Relaxed structures: F-43m ScPtSb(110) on P42/mnm SnO2(110)

3 cells of ScPtSb(110) on 4 of SnO2(110), with [001] along [001]; the film is strained by +1.1% and +0.0% in the plane and −0.4% along its normal. The learned potential PET-MAD placed the film on the substrate, for up to three pairs of terminations. DFT then relaxed up to 6 Å on each side of the interface, with the rest of the substrate held and the rest of the film rigid, and the same atoms of each slab alone.

The strained slab of F-43m ScPtSb(110) alone (30 Pt, 30 Sb and 30 Sc atoms), relaxed in r2SCAN+rVV10:
90
Lattice="6.4097 0 0 0 13.4405 0 0 0 33.6" pbc="T T F"
Sb 4.412 1.504 6.596
Sb 4.412 5.985 6.596
Sb 4.412 10.465 6.596
Sc 1.228 1.504 6.862
Sc 1.228 5.984 6.862
Sc 1.228 10.465 6.862
Pt 6.078 3.745 6.974
Pt 6.078 8.225 6.974
Pt 6.078 12.705 6.974
Pt 2.872 1.504 9.02
Sb 1.346 3.744 9.009
Sc 4.5 3.744 8.97
Pt 2.872 5.984 9.02
Sb 1.346 8.224 9.009
Sc 4.5 8.224 8.97
Pt 2.872 10.464 9.02
Sb 1.346 12.704 9.009
Sc 4.5 12.704 8.97
Sc 1.304 1.503 11.229
Sb 4.526 1.503 11.214
Pt 6.128 3.743 11.227
Sc 1.304 5.983 11.229
Sb 4.526 5.984 11.214
Pt 6.128 8.224 11.227
Sc 1.304 10.464 11.229
Sb 4.526 10.464 11.214
Pt 6.128 12.704 11.227
Pt 2.926 1.503 13.448
Sb 1.326 3.743 13.446
Sc 4.525 3.743 13.447
Pt 2.926 5.983 13.448
Sb 1.326 8.223 13.446
Sc 4.525 8.223 13.447
Pt 2.926 10.463 13.448
Sb 1.326 12.703 13.446
Sc 4.525 12.704 13.447
Sc 1.321 1.503 15.68
Sb 4.531 1.502 15.678
Pt 6.13 3.743 15.68
Sc 1.321 5.983 15.68
Sb 4.531 5.983 15.678
Pt 6.13 8.223 15.68
Sc 1.321 10.464 15.68
Sb 4.531 10.463 15.678
Pt 6.13 12.704 15.68
Pt 2.926 1.503 17.912
Sb 1.326 3.743 17.91
Sc 4.525 3.743 17.912
Pt 2.926 5.983 17.912
Sb 1.326 8.223 17.91
Sc 4.525 8.223 17.912
Pt 2.926 10.463 17.912
Sb 1.326 12.703 17.91
Sc 4.525 12.704 17.912
Sc 1.321 1.503 20.144
Sb 4.531 1.502 20.142
Pt 6.13 3.743 20.144
Sc 1.321 5.983 20.144
Sb 4.531 5.983 20.142
Pt 6.13 8.223 20.144
Sc 1.321 10.464 20.144
Sb 4.531 10.463 20.142
Pt 6.13 12.704 20.144
Pt 2.926 1.503 22.376
Sb 1.326 3.743 22.375
Sc 4.525 3.743 22.376
Pt 2.926 5.983 22.376
Sb 1.326 8.223 22.375
Sc 4.525 8.223 22.376
Pt 2.926 10.463 22.376
Sb 1.326 12.703 22.375
Sc 4.525 12.704 22.376
Sc 1.3 1.505 24.622
Sb 4.548 1.505 24.592
Pt 6.115 3.745 24.602
Sc 1.3 5.986 24.622
Sb 4.548 5.985 24.592
Pt 6.115 8.225 24.602
Sc 1.3 10.466 24.622
Sb 4.548 10.465 24.592
Pt 6.115 12.705 24.602
Pt 2.85 1.508 26.648
Pt 2.85 5.988 26.648
Pt 2.85 10.468 26.648
Sc 4.445 3.75 26.736
Sc 4.445 8.231 26.736
Sc 4.445 12.711 26.736
Sb 1.232 3.746 27.017
Sb 1.232 8.226 27.017
Sb 1.232 12.706 27.017
